Tetragonal Ti5CuNi2 from first principles

This crystal was derived from Ti5Rh3 (Im-3m; itself a constructed crystal) by replacing Rh by Ni, then replacing 33.3% of the Ni by Cu in an ordered pattern, then rearranging the Cu and Ni atoms into a pattern of space group P4/mmm.

How was it computed?
Structure relaxed by r2SCAN in our DFT code. Also run on that structure: the hybrid HSE06 (our DFT code). Relaxed separately: PBEsol (our DFT code).

Computing times, on virtual CPUs of a shared AMD EPYC server
Method | k-points | One run
r2SCAN (our DFT code) | 6×6×6 | 1.8 min on 1 CPU
r2SCAN (VASP) | 6×6×6 | not given
PBEsol (our DFT code) | 6×6×6 | 84 s on 1 CPU
r2SCAN+rVV10 (our DFT code) | 6×6×6 | 2 min on 2 CPUs
HSE06 (our DFT code) | 6×6×6 | 75 s on 12 CPUs
One run is the wall time to compute the 16-atom cell from scratch, at fixed geometry with those k-points, plus any analysis of its bands, orbitals and charges, which differs between methods.

The properties listed below are for a state with no moment on Ni. HSE06 tends to make a metal's bands too wide and its moments too large, so a GGA is often nearer to measurement. The density of states is a broadened average over interpolated bands, and can be 20% or more from the value at the Fermi level itself. The k-mesh alone can make changes of about 3% in the density of states, so its trend here is hardly resolved.

What does the calculation predict?
Property | r2SCAN | HSE06 | PBEsol
Formation energy (eV/atom) | −0.115 | n/a | −0.155
Volume per atom (Å³) | 14.27 | n/a | 13.94
Bulk modulus (GPa) | n/a | n/a | 147
Density of states within 0.4 eV of E_F (states/eV per atom) | 1.47 | 1.13 | 1.50

It has no band gap in r2SCAN, and the states at the Fermi level are mainly Ti d. It has none in HSE06 either. The force field EAM disagrees on the volume per atom, giving 15.30 Å³.

What is known of its stability?
At 0 K, PBEsol finds it unstable, with imaginary vibration at the zone centre (down to 49i cm⁻¹). In r2SCAN another ordering, of space group P42/mmc, lies 2 meV/atom lower.

Where are the atoms?
The crystal is tetragonal (P4/mmm). Its primitive cell in POSCAR format:
Ti5CuNi2
1.0
0 0 -6.0918
0 6.1221 0
6.1221 0 0
Ti Cu Ni
10 2 4
Direct
0 0 0
0.5 0.5 0.5
0.7463 0.2492 0.2492
0.2537 0.7508 0.7508
0.7463 0.2492 0.7508
0.2537 0.7508 0.2492
0.2537 0.2492 0.2492
0.7463 0.7508 0.7508
0.7463 0.7508 0.2492
0.2537 0.2492 0.7508
0 0 0.5
0 0.5 0
0.5 0.5 0
0.5 0 0.5
0.5 0 0
0 0.5 0.5